Relaxed structures: Fm-3m Pd(100) on P4/nmm AgLaOS(102)

6 cells of Pd(100) on 1 of AgLaOS(102), with [001] along [010]; the film is strained by +4.0% and +3.6% in the plane and −6.1% along its normal. The learned potential PET-MAD placed the film on the substrate, for up to three pairs of terminations. DFT then relaxed up to 6 Å on each side of the interface, with the rest of the substrate held and the rest of the film rigid, and the same atoms of each slab alone.

The strained slab of Fm-3m Pd(100) alone (Pd36), relaxed in r2SCAN+rVV10:
36
Lattice="4.0521 0 0 0 12.118 0 0 0 22.4" pbc="T T F"
Pd 4.045 1.884 6.692
Pd 2.019 3.904 6.691
Pd 4.045 5.92 6.692
Pd 2.019 7.939 6.693
Pd 4.045 9.959 6.693
Pd 2.019 11.981 6.692
Pd 2.018 1.883 8.499
Pd 4.045 3.902 8.501
Pd 2.018 5.92 8.501
Pd 4.045 7.939 8.501
Pd 2.018 9.96 8.499
Pd 4.045 11.981 8.498
Pd 4.044 1.881 10.303
Pd 2.018 3.9 10.304
Pd 4.044 5.921 10.304
Pd 2.018 7.941 10.303
Pd 4.044 9.961 10.302
Pd 2.018 11.98 10.302
Pd 2.018 1.881 12.108
Pd 4.044 3.9 12.108
Pd 2.018 5.92 12.108
Pd 4.044 7.94 12.108
Pd 2.018 9.959 12.108
Pd 4.044 11.979 12.108
Pd 4.045 1.882 13.918
Pd 2.018 3.901 13.918
Pd 4.045 5.921 13.918
Pd 2.018 7.941 13.918
Pd 4.045 9.96 13.918
Pd 2.018 11.98 13.918
Pd 2.019 1.881 15.719
Pd 4.045 3.901 15.719
Pd 2.019 5.921 15.719
Pd 4.045 7.94 15.719
Pd 2.019 9.96 15.719
Pd 4.045 11.98 15.719
